Relaxed structures from a DFT study of O on C's site next to O on C's site in SiC (P63mc)

They can include metastable forms and reference structures, such as a clean host or a free molecule. Learned potentials proposed many of the starting structures, and made any amorphous part.

A periodic cell (C198O2Si200, charge +2), relaxed in r2SCAN:
400
Lattice="15.3894 0 0 -7.6947 13.3276 0 0 0 20.1543" pbc="T T T"
Si 3.079 0.001 -0.001
Si 6.157 0 0.005
Si 9.236 0 0.003
Si 4.619 2.667 0
Si 7.697 2.667 0.001
Si -1.539 7.997 -0.001
Si 1.54 7.996 0.001
Si 4.619 7.997 -0.002
Si -3.079 10.663 0.001
Si 0 10.663 0.005
Si 3.079 10.663 0.001
C 0.008 0.004 1.887
C 3.086 0.003 1.891
C 6.167 0.002 1.898
C 9.245 0.003 1.897
C 12.32 0.004 1.89
C -1.531 2.67 1.885
C 1.547 2.669 1.886
C 4.626 2.668 1.891
C 7.703 2.668 1.893
C 10.78 2.67 1.889
C -3.071 5.337 1.884
C 0.006 5.335 1.886
C 3.085 5.334 1.888
C 6.163 5.333 1.888
C 9.238 5.336 1.885
C -4.614 8.002 1.886
C -1.534 8.001 1.888
C 1.545 7.999 1.89
C 4.623 7.999 1.889
C 7.698 8.001 1.886
C -6.152 10.666 1.889
C -3.074 10.666 1.892
C 0.006 10.668 1.897
C 3.084 10.666 1.894
C 6.161 10.665 1.888
Si 0.01 1.782 2.509
Si 3.088 1.781 2.515
Si 6.165 1.78 2.521
Si 9.242 1.78 2.517
Si 12.322 1.783 2.507
Si -1.532 4.449 2.509
Si 1.547 4.447 2.513
Si 4.625 4.445 2.516
Si 7.702 4.445 2.516
Si 10.779 4.453 2.506
Si -3.073 7.116 2.511
Si 0.005 7.113 2.514
Si 3.084 7.111 2.516
Si 6.162 7.11 2.516
Si 9.238 7.114 2.513
Si -4.612 9.778 2.516
Si -1.534 9.778 2.518
Si 1.544 9.776 2.519
Si 4.623 9.775 2.516
Si 7.699 9.777 2.515
Si -6.146 12.443 2.515
Si -3.067 12.443 2.521
Si 0.014 12.445 2.528
Si 3.089 12.443 2.52
Si 6.167 12.441 2.509
C 0.015 1.785 4.412
C 3.093 1.782 4.414
C 6.172 1.78 4.42
C 9.253 1.782 4.423
C 12.329 1.786 4.411
C 1.55 4.449 4.412
C 4.628 4.446 4.415
C 7.707 4.444 4.417
C -1.528 4.452 4.412
C 10.784 4.46 4.402
C -3.071 7.121 4.409
C 0.007 7.115 4.412
C 3.086 7.112 4.414
C 6.164 7.11 4.414
C 9.239 7.117 4.412
C -4.61 9.783 4.415
C -1.53 9.783 4.415
C 1.547 9.778 4.416
C 4.625 9.777 4.416
C 7.7 9.78 4.416
C -6.14 12.447 4.418
C -3.057 12.446 4.422
C 0.029 12.45 4.439
C 3.104 12.446 4.431
C 6.177 12.444 4.413
Si 0.021 0.009 5.02
Si 3.099 0.007 5.034
Si 6.178 0.007 5.049
Si 12.346 0.008 5.014
Si -1.52 2.678 5.016
Si 1.559 2.675 5.027
Si 4.633 2.67 5.036
Si 7.708 2.667 5.039
Si 10.789 2.691 5.002
Si -3.067 5.349 5.021
Si 0.014 5.342 5.028
Si 3.091 5.336 5.033
Si 6.166 5.333 5.034
Si 9.241 5.342 5.027
Si -4.612 8.006 5.031
Si -1.532 8.007 5.031
Si 1.547 8 5.033
Si 4.625 7.997 5.033
Si 7.699 8.002 5.033
Si -6.149 10.668 5.033
Si -3.069 10.668 5.037
Si 0.01 10.665 5.04
Si 3.085 10.659 5.035
Si 6.161 10.664 5.032
Si 9.268 0.01 5.052
C 0.028 0.016 6.934
C 3.106 0.006 6.927
C 6.197 0.004 6.945
C 12.373 0.02 6.949
C -1.512 2.683 6.934
C 1.564 2.675 6.923
C 4.641 2.667 6.929
C 7.72 2.659 6.937
C 10.804 2.71 6.899
C 0.014 5.343 6.921
C 3.093 5.335 6.926
C 6.171 5.329 6.927
C 9.246 5.342 6.921
C -3.062 5.356 6.914
C -4.614 8.008 6.924
C -1.534 8.008 6.922
C 1.545 8 6.926
C 4.626 7.997 6.925
C 7.697 8.005 6.926
C -6.154 10.674 6.927
C -3.071 10.669 6.929
C 0.007 10.667 6.928
C 3.081 10.662 6.927
C 6.152 10.676 6.931
C 9.312 0.018 6.999
Si 10.867 0.962 7.447
Si 1.582 0.904 7.546
Si 13.916 0.924 7.493
Si 0.04 3.578 7.544
Si 9.245 3.57 7.534
Si 12.344 3.599 7.527
Si -1.523 6.239 7.549
Si 10.781 6.235 7.548
Si 7.695 11.556 7.543
Si 4.651 0.892 7.561
Si 7.742 0.886 7.592
Si 3.107 3.561 7.554
Si 6.179 3.553 7.56
Si 1.556 6.225 7.553
Si 4.633 6.219 7.555
Si 7.702 6.227 7.551
Si -3.074 8.893 7.556
Si 0.004 8.885 7.559
Si 3.085 8.875 7.553
Si 6.156 8.891 7.555
Si 9.234 8.894 7.552
Si 1.543 11.53 7.578
Si -4.609 11.556 7.555
Si -1.531 11.55 7.564
Si 4.605 11.55 7.551
O 11.306 1.258 9.169
O 14.112 1.051 9.331
C 1.57 0.904 9.445
C 9.278 3.532 9.432
C 0.041 3.568 9.442
C 12.384 3.602 9.431
C -1.522 6.228 9.446
C 1.555 6.209 9.45
C 7.704 6.222 9.448
C 10.781 6.225 9.446
C 9.22 8.903 9.448
C 4.533 11.579 9.438
C 7.651 11.603 9.438
C 7.791 0.846 9.493
C 4.654 0.885 9.458
C 6.198 3.534 9.457
C 3.111 3.554 9.451
C 4.639 6.21 9.452
C -0.018 8.844 9.456
C 3.077 8.84 9.45
C -3.085 8.885 9.453
C 6.142 8.915 9.451
C 1.465 11.412 9.461
C -1.553 11.537 9.462
C -4.629 11.557 9.452
Si 10.853 2.795 10.049
Si 0.073 0.015 10.063
Si 3.108 -0.001 10.08
Si 7.735 2.636 10.091
Si -1.476 2.747 10.065
Si 1.58 2.68 10.08
Si 4.648 2.661 10.082
Si 0.018 5.35 10.077
Si 3.097 5.33 10.078
Si 6.174 5.319 10.078
Si 9.244 5.342 10.073
Si -3.051 5.378 10.077
Si -4.625 8.009 10.076
Si -1.551 7.989 10.081
Si 1.529 7.975 10.082
Si 4.624 7.983 10.079
Si 7.686 8.01 10.075
Si -0.058 10.596 10.094
Si 3.022 10.581 10.08
Si -3.094 10.659 10.082
Si 6.112 10.703 10.075
Si 9.219 10.678 10.074
Si -1.511 13.306 10.098
Si 1.509 13.096 10.246
Si 3.881 13.145 10.207
C 12.233 0.014 11.94
C 15.347 0.025 11.918
C 10.765 2.626 11.905
C 13.847 2.638 11.921
C 3.063 0.002 11.963
C 1.543 2.668 11.961
C 4.621 2.662 11.968
C 7.696 2.656 11.97
C -0.003 5.325 11.961
C 3.08 5.328 11.965
C 6.157 5.326 11.965
C 9.228 5.325 11.956
C 12.305 5.324 11.957
C -1.556 7.983 11.969
C 1.527 7.985 11.969
C 4.61 7.993 11.965
C 7.682 8.001 11.961
C 10.758 7.995 11.962
C -0.035 10.637 11.985
C -3.099 10.656 11.97
C 3.048 10.651 11.972
C 6.125 10.674 11.952
C 9.21 10.669 11.956
C -1.561 13.315 11.983
C 1.453 13.273 12.093
Si 9.206 1.748 12.607
Si 0.005 1.786 12.591
Si 3.081 1.777 12.601
Si 6.15 1.766 12.608
Si 12.294 1.77 12.582
Si -1.543 4.443 12.585
Si 1.542 4.445 12.599
Si 4.618 4.439 12.601
Si 7.69 4.436 12.6
Si 10.761 4.438 12.581
Si -3.094 7.106 12.602
Si -0.013 7.102 12.603
Si 3.071 7.103 12.601
Si 6.149 7.104 12.598
Si 9.222 7.109 12.595
Si -4.636 9.773 12.598
Si -1.567 9.755 12.613
Si 1.508 9.755 12.613
Si 4.596 9.767 12.6
Si 7.673 9.779 12.59
Si -6.173 12.442 12.583
Si -3.101 12.431 12.607
Si 6.111 12.448 12.555
Si -0.068 12.401 12.666
Si 3.014 12.41 12.669
C -0.007 1.778 14.477
C 3.073 1.776 14.491
C 6.152 1.769 14.499
C 9.23 1.768 14.495
C 12.303 1.774 14.472
C -1.545 4.432 14.475
C 1.535 4.441 14.489
C 4.613 4.439 14.493
C 7.689 4.436 14.49
C 10.764 4.427 14.472
C -3.091 7.1 14.491
C -0.011 7.102 14.494
C 3.07 7.105 14.493
C 6.148 7.104 14.49
C 9.223 7.104 14.486
C -4.634 9.772 14.489
C -1.559 9.762 14.503
C 1.522 9.766 14.504
C 4.603 9.77 14.491
C 7.678 9.775 14.482
C -6.177 12.444 14.475
C -3.096 12.434 14.498
C -0.034 12.417 14.54
C 3.064 12.423 14.53
C 6.135 12.447 14.458
Si 3.064 0 15.115
Si 15.372 0.001 15.104
Si 1.536 2.665 15.114
Si 4.613 2.663 15.12
Si 7.688 2.661 15.121
Si 10.765 2.658 15.116
Si 13.843 2.661 15.11
Si -0.005 5.326 15.113
Si 3.075 5.328 15.118
Si 6.151 5.328 15.117
Si 9.225 5.326 15.111
Si 12.303 5.323 15.107
Si -1.552 7.987 15.123
Si 1.53 7.988 15.123
Si 4.61 7.991 15.118
Si 7.685 7.995 15.112
Si 10.76 7.994 15.116
Si -0.021 10.644 15.142
Si 3.065 10.644 15.136
Si -3.094 10.657 15.123
Si 6.141 10.665 15.105
Si 9.218 10.663 15.11
Si -1.561 13.321 15.139
Si 1.516 13.316 15.135
Si 4.607 13.325 15.119
C 3.069 -0.001 17.002
C 6.144 -0.001 17.02
C 12.307 0 17.002
C 15.38 0 16.993
C 1.534 2.664 17
C 4.613 2.663 17.007
C 7.692 2.662 17.007
C 10.77 2.662 17
C 13.846 2.663 16.996
C -0.005 5.327 17
C 3.075 5.329 17.004
C 6.154 5.329 17.003
C 9.232 5.328 16.998
C 12.307 5.326 16.995
C -1.545 7.992 17.008
C 1.533 7.992 17.009
C 4.612 7.995 17.004
C 7.69 7.998 16.999
C 10.767 7.996 17.002
C -3.086 10.66 17.009
C -0.008 10.653 17.022
C 3.071 10.655 17.016
C 6.149 10.666 16.995
C 9.226 10.664 16.997
C 1.53 13.324 17.016
Si 1.533 0.887 17.631
Si 4.609 0.888 17.642
Si 7.687 0.887 17.645
Si 10.767 0.886 17.637
Si 13.846 0.888 17.632
Si -0.003 3.552 17.631
Si 3.076 3.553 17.635
Si 6.153 3.553 17.637
Si 9.231 3.552 17.634
Si 12.308 3.552 17.631
Si -1.543 6.216 17.633
Si 1.536 6.215 17.636
Si 4.615 6.218 17.635
Si 7.692 6.22 17.631
Si 10.769 6.218 17.63
Si -3.083 8.883 17.637
Si -0.005 8.878 17.645
Si 3.074 8.879 17.642
Si 6.152 8.886 17.63
Si 9.229 8.886 17.631
Si -1.547 11.547 17.645
Si 1.532 11.545 17.646
Si 4.612 11.549 17.635
Si -4.624 11.55 17.635
Si 7.688 11.551 17.629
C 1.539 0.889 19.527
C 4.617 0.889 19.537
C 7.696 0.889 19.538
C 10.774 0.889 19.532
C 13.852 0.89 19.528
C 0.001 3.554 19.526
C 3.08 3.554 19.53
C 6.158 3.554 19.532
C 9.236 3.555 19.529
C 12.313 3.555 19.527
C -1.538 6.219 19.527
C 1.54 6.219 19.53
C 4.619 6.22 19.53
C 7.696 6.222 19.526
C 10.774 6.221 19.526
C -3.078 8.886 19.531
C 0 8.884 19.538
C 3.078 8.885 19.536
C 6.156 8.888 19.527
C 9.233 8.888 19.527
C -4.618 11.552 19.531
C -1.54 11.551 19.539
C 1.539 11.551 19.539
C 4.617 11.552 19.53
C 7.694 11.553 19.526
Si 0.002 0.001 20.148
Si -1.536 2.668 20.147
Si 1.542 2.667 20.149
Si -3.076 5.333 20.147
Si 0.002 5.332 20.149
Si 9.235 5.334 20.148
Si -4.617 7.999 20.149
Si 7.696 7.999 20.149
Si 6.157 10.664 20.149
Si 12.314 0.001 20.15
Si 10.775 2.667 20.15
Si 3.081 5.332 20.151
Si 6.159 5.332 20.151
Si -6.156 10.664 20.15

A periodic cell (C198O2Si200), relaxed in r2SCAN:
400
Lattice="15.3894 0 0 -7.6947 13.3276 0 0 0 20.1543" pbc="T T T"
Si -0.001 0.001 0
Si 3.077 0.001 -0.002
Si 9.234 -0.001 0.002
Si 12.312 0 0.001
Si -1.539 2.666 0
Si 1.539 2.666 -0.001
Si 4.617 2.666 -0.001
Si 7.695 2.666 0.001
Si 10.774 2.665 0.001
Si -3.077 5.33 0
Si 0 5.33 -0.001
Si 3.079 5.331 -0.001
Si 6.157 5.331 0
Si 9.235 5.331 0
Si 1.539 7.994 0.001
Si 4.617 7.996 0.001
Si 7.695 7.997 0
Si -6.157 10.664 -0.002
Si 3.077 10.661 0.002
Si 6.155 10.663 0
C 0.001 0.002 1.891
C 3.078 0.001 1.888
C 6.153 0.002 1.882
C 12.314 0.001 1.89
C -1.538 2.666 1.891
C 1.541 2.667 1.889
C 4.62 2.666 1.889
C 7.697 2.666 1.889
C 10.776 2.665 1.89
C -3.077 5.33 1.89
C 0.001 5.331 1.89
C 3.08 5.331 1.889
C 6.159 5.331 1.89
C 9.236 5.331 1.889
C -4.618 7.997 1.887
C -1.539 7.995 1.885
C 1.54 7.995 1.889
C 4.619 7.996 1.89
C 7.696 7.997 1.89
C -6.156 10.664 1.888
C -3.079 10.663 1.885
C -0.001 10.657 1.881
C 3.08 10.662 1.89
C 6.157 10.663 1.89
C 1.541 13.326 1.89
Si 0.002 1.779 2.519
Si 3.081 1.778 2.518
Si 6.16 1.776 2.519
Si 9.237 1.777 2.52
Si 12.313 1.776 2.523
Si -1.537 4.443 2.52
Si 1.542 4.444 2.519
Si 4.62 4.443 2.52
Si 7.698 4.442 2.522
Si 10.774 4.441 2.522
Si -3.078 7.109 2.515
Si 0.001 7.109 2.518
Si 3.08 7.109 2.52
Si 6.158 7.108 2.521
Si 9.235 7.107 2.52
Si -4.617 9.775 2.516
Si -1.541 9.772 2.513
Si 1.54 9.774 2.517
Si 4.618 9.773 2.52
Si 7.695 9.774 2.52
Si -6.154 12.441 2.517
Si -3.076 12.44 2.516
Si -0.006 12.434 2.506
Si 3.084 12.439 2.522
Si 6.156 12.44 2.522
C 0.005 1.782 4.418
C 3.084 1.78 4.415
C 6.163 1.776 4.415
C 9.24 1.774 4.412
C 12.319 1.778 4.422
C -1.535 4.444 4.419
C 1.544 4.446 4.415
C 4.623 4.443 4.415
C 7.7 4.44 4.417
C 10.776 4.439 4.417
C -3.078 7.112 4.408
C 0.002 7.11 4.414
C 3.081 7.109 4.415
C 6.159 7.107 4.417
C 9.235 7.107 4.417
C -4.618 9.776 4.412
C -1.544 9.771 4.404
C 1.54 9.775 4.411
C 4.619 9.773 4.415
C 7.695 9.775 4.417
C -6.152 12.442 4.415
C -3.076 12.44 4.411
C -0.011 12.428 4.386
C 3.089 12.44 4.42
C 6.158 12.442 4.42
Si 0.005 0.002 5.027
Si 3.086 0.002 5.034
Si -1.536 2.669 5.037
Si 1.548 2.67 5.036
Si 4.627 2.666 5.038
Si 7.705 2.661 5.042
Si -3.079 5.337 5.031
Si 0.005 5.335 5.037
Si 3.085 5.333 5.038
Si 6.163 5.33 5.04
Si 9.239 5.328 5.041
Si -4.616 8 5.035
Si -1.54 7.999 5.032
Si 1.542 8 5.037
Si 4.621 7.997 5.039
Si 7.697 7.997 5.04
Si -6.155 10.664 5.035
Si -3.077 10.663 5.033
Si -0.006 10.659 5.025
Si 3.08 10.663 5.038
Si 6.154 10.663 5.039
Si -1.532 13.324 5.034
Si 1.527 13.315 5.01
Si 12.316 0.01 5.062
Si 10.778 2.655 5.053
C 0.014 0.008 6.928
C 3.09 0.004 6.923
C -1.529 2.674 6.949
C 1.553 2.673 6.928
C 4.633 2.667 6.928
C 7.714 2.657 6.933
C 10.787 2.655 6.941
C -3.074 5.347 6.913
C 0.008 5.337 6.928
C 3.089 5.334 6.927
C 6.167 5.329 6.929
C 9.243 5.328 6.934
C -4.617 8.005 6.925
C -1.54 8 6.92
C 1.543 7.999 6.927
C 4.622 7.998 6.928
C 7.697 7.999 6.931
C -0.012 10.649 6.908
C -6.156 10.67 6.926
C -3.079 10.665 6.923
C 3.081 10.666 6.924
C 6.151 10.668 6.931
C -1.533 13.324 6.925
C 1.496 13.286 6.854
C 12.329 0.02 6.979
Si 1.568 0.898 7.549
Si 13.887 0.904 7.506
Si 12.31 3.583 7.55
Si 1.521 11.537 7.54
Si 7.69 11.553 7.545
Si 10.682 0.836 7.58
Si 4.637 0.889 7.556
Si 7.715 0.868 7.561
Si 6.18 3.548 7.56
Si 9.26 3.541 7.562
Si 0.021 3.568 7.561
Si 3.099 3.559 7.557
Si -1.532 6.232 7.553
Si 1.551 6.225 7.557
Si 4.63 6.22 7.559
Si 7.705 6.218 7.558
Si 10.777 6.229 7.553
Si -3.076 8.89 7.555
Si -0.001 8.885 7.554
Si 3.083 8.889 7.559
Si 6.157 8.891 7.559
Si 9.234 8.892 7.554
Si -1.535 11.548 7.554
Si -4.612 11.555 7.554
Si 4.608 11.566 7.572
O 14.25 1.038 9.288
C 1.599 0.902 9.447
C 12.394 3.718 9.429
C -1.505 6.266 9.449
C 1.502 11.476 9.425
C 7.675 11.597 9.441
C 4.659 0.89 9.452
C 7.774 0.858 9.459
C 6.203 3.542 9.457
C 9.317 3.506 9.46
C 0.019 3.558 9.456
C 3.109 3.559 9.453
C 1.555 6.218 9.452
C 4.64 6.218 9.455
C 7.716 6.214 9.454
C 10.779 6.25 9.451
C -3.076 8.895 9.452
C 0.002 8.882 9.452
C 3.085 8.871 9.455
C 6.155 8.911 9.456
C 9.227 8.908 9.451
C -1.54 11.548 9.451
C -4.616 11.56 9.451
C 4.586 11.588 9.451
O 11.956 1.419 9.787
Si 0.1 0.015 10.057
Si 3.125 0.005 10.077
Si 7.752 2.629 10.08
Si -1.549 2.709 10.051
Si 1.57 2.682 10.077
Si 4.652 2.665 10.076
Si 10.952 2.771 10.114
Si 0.013 5.345 10.075
Si 3.098 5.336 10.076
Si 6.178 5.322 10.077
Si 9.265 5.324 10.08
Si -3.041 5.428 10.076
Si -4.62 8.021 10.076
Si -1.528 8.02 10.078
Si 1.541 7.995 10.076
Si 4.625 7.998 10.078
Si 7.696 8.006 10.077
Si -0.014 10.648 10.077
Si 3.047 10.647 10.079
Si -6.159 10.682 10.074
Si -3.077 10.67 10.076
Si 6.13 10.706 10.082
Si 1.663 13.212 10.098
Si -1.49 13.322 10.079
Si 3.989 13.174 10.277
C 15.364 0.021 11.922
C 13.844 2.635 11.924
C 3.078 0.005 11.963
C 6.149 -0.001 11.969
C 1.547 2.67 11.963
C 4.627 2.667 11.965
C 7.705 2.664 11.968
C 10.782 2.67 11.976
C -3.075 5.347 11.965
C 0.001 5.329 11.962
C 3.085 5.333 11.965
C 6.164 5.332 11.966
C 9.24 5.334 11.966
C -4.62 8.006 11.966
C -1.541 8.002 11.968
C 1.535 7.991 11.967
C 4.618 7.998 11.967
C 7.694 8.002 11.964
C -3.084 10.666 11.967
C -0.011 10.661 11.973
C 3.06 10.651 11.977
C 6.146 10.67 11.965
C 9.224 10.672 11.96
C 1.491 13.317 12.025
C 4.58 13.299 12.05
Si 0.003 1.786 12.584
Si 3.087 1.782 12.595
Si 6.165 1.774 12.597
Si 9.227 1.764 12.602
Si 12.306 1.755 12.607
Si -1.541 4.44 12.578
Si 1.545 4.447 12.594
Si 4.624 4.444 12.596
Si 7.7 4.44 12.595
Si 10.775 4.451 12.605
Si -3.079 7.12 12.603
Si -0.004 7.109 12.597
Si 3.078 7.11 12.597
Si 6.156 7.109 12.596
Si 9.232 7.113 12.595
Si -4.622 9.782 12.596
Si -1.544 9.777 12.602
Si 1.525 9.767 12.603
Si 4.604 9.775 12.6
Si 7.686 9.779 12.593
Si -6.161 12.448 12.581
Si -3.08 12.442 12.597
Si -0.022 12.439 12.62
Si 6.131 12.442 12.592
Si 3.031 12.423 12.65
C -0.003 1.779 14.48
C 3.079 1.78 14.489
C 6.158 1.776 14.494
C 9.237 1.776 14.501
C 12.311 1.777 14.499
C -1.541 4.435 14.478
C 1.54 4.444 14.489
C 4.619 4.443 14.492
C 7.697 4.442 14.492
C 10.773 4.444 14.496
C -3.081 7.111 14.495
C -0.005 7.105 14.492
C 3.076 7.108 14.493
C 6.155 7.108 14.492
C 9.232 7.109 14.491
C -4.624 9.778 14.491
C -1.547 9.772 14.497
C 1.529 9.769 14.501
C 4.612 9.775 14.496
C 7.69 9.775 14.488
C -6.166 12.447 14.478
C -3.085 12.441 14.493
C -0.017 12.43 14.515
C 3.059 12.425 14.534
C 6.156 12.44 14.491
Si 3.073 0.003 15.11
Si 6.149 -0.001 15.124
Si 15.382 0.002 15.113
Si 1.539 2.667 15.111
Si 4.62 2.666 15.115
Si 7.697 2.664 15.118
Si 10.772 2.665 15.121
Si 13.847 2.663 15.115
Si -3.078 5.331 15.112
Si -0.002 5.328 15.11
Si 3.079 5.332 15.115
Si 6.157 5.331 15.115
Si 9.233 5.332 15.116
Si -1.542 7.997 15.118
Si 1.535 7.994 15.118
Si 4.615 7.997 15.116
Si 7.692 7.998 15.114
Si 10.769 8 15.116
Si -3.083 10.664 15.117
Si -0.009 10.658 15.127
Si 3.068 10.653 15.132
Si 6.152 10.664 15.116
Si 9.227 10.666 15.109
Si 1.525 13.323 15.13
Si 4.609 13.322 15.119
C -0.002 0.002 17.002
C 3.073 0.001 17.001
C 6.15 0.002 17.011
C 9.227 0.001 17.017
C 12.31 -0.001 17.009
C -1.539 2.665 17.004
C 1.537 2.666 17.001
C 4.616 2.666 17.004
C 7.694 2.666 17.007
C 10.772 2.666 17.009
C -3.077 5.33 17.002
C -0.002 5.329 17.001
C 3.077 5.33 17.004
C 6.156 5.331 17.005
C 9.233 5.331 17.005
C -4.619 7.998 17.004
C -1.541 7.995 17.006
C 1.537 7.993 17.007
C 4.616 7.996 17.006
C 7.693 7.998 17.003
C -3.082 10.663 17.005
C -0.003 10.658 17.014
C 3.075 10.655 17.017
C 6.153 10.662 17.005
C 9.23 10.666 17
Si 1.536 0.889 17.633
Si 4.613 0.89 17.635
Si 7.691 0.889 17.641
Si 10.77 0.888 17.639
Si 13.848 0.888 17.636
Si -0.001 3.553 17.634
Si 3.077 3.554 17.633
Si 6.156 3.554 17.636
Si 9.233 3.554 17.637
Si 12.311 3.554 17.636
Si -1.539 6.218 17.634
Si 1.538 6.217 17.634
Si 4.617 6.219 17.635
Si 7.694 6.22 17.635
Si 10.773 6.22 17.634
Si -3.079 8.886 17.635
Si -0.001 8.882 17.638
Si 3.076 8.881 17.641
Si 6.154 8.885 17.636
Si 9.231 8.887 17.633
Si 1.536 11.549 17.642
Si 4.614 11.549 17.639
Si -4.62 11.552 17.633
Si -1.542 11.551 17.637
Si 7.692 11.552 17.634
C 1.538 0.889 19.53
C 4.613 0.89 19.529
C 7.693 0.889 19.535
C 10.773 0.888 19.534
C 13.85 0.889 19.532
C 0 3.554 19.531
C 3.078 3.554 19.53
C 6.156 3.554 19.531
C 9.234 3.554 19.533
C 12.313 3.554 19.531
C -1.539 6.218 19.53
C 1.539 6.217 19.53
C 4.618 6.219 19.531
C 7.696 6.22 19.531
C 10.774 6.22 19.53
C -3.078 8.885 19.53
C 0 8.881 19.531
C 3.078 8.882 19.535
C 6.156 8.885 19.532
C 9.233 8.887 19.529
C 1.538 11.549 19.535
C -4.619 11.552 19.529
C -1.541 11.55 19.531
C 4.616 11.551 19.534
C 7.694 11.552 19.53
Si 6.153 0.001 20.151
Si -4.618 7.997 20.152
Si -1.539 7.995 20.152
Si -3.079 10.663 20.151
Si -0.001 10.659 20.151
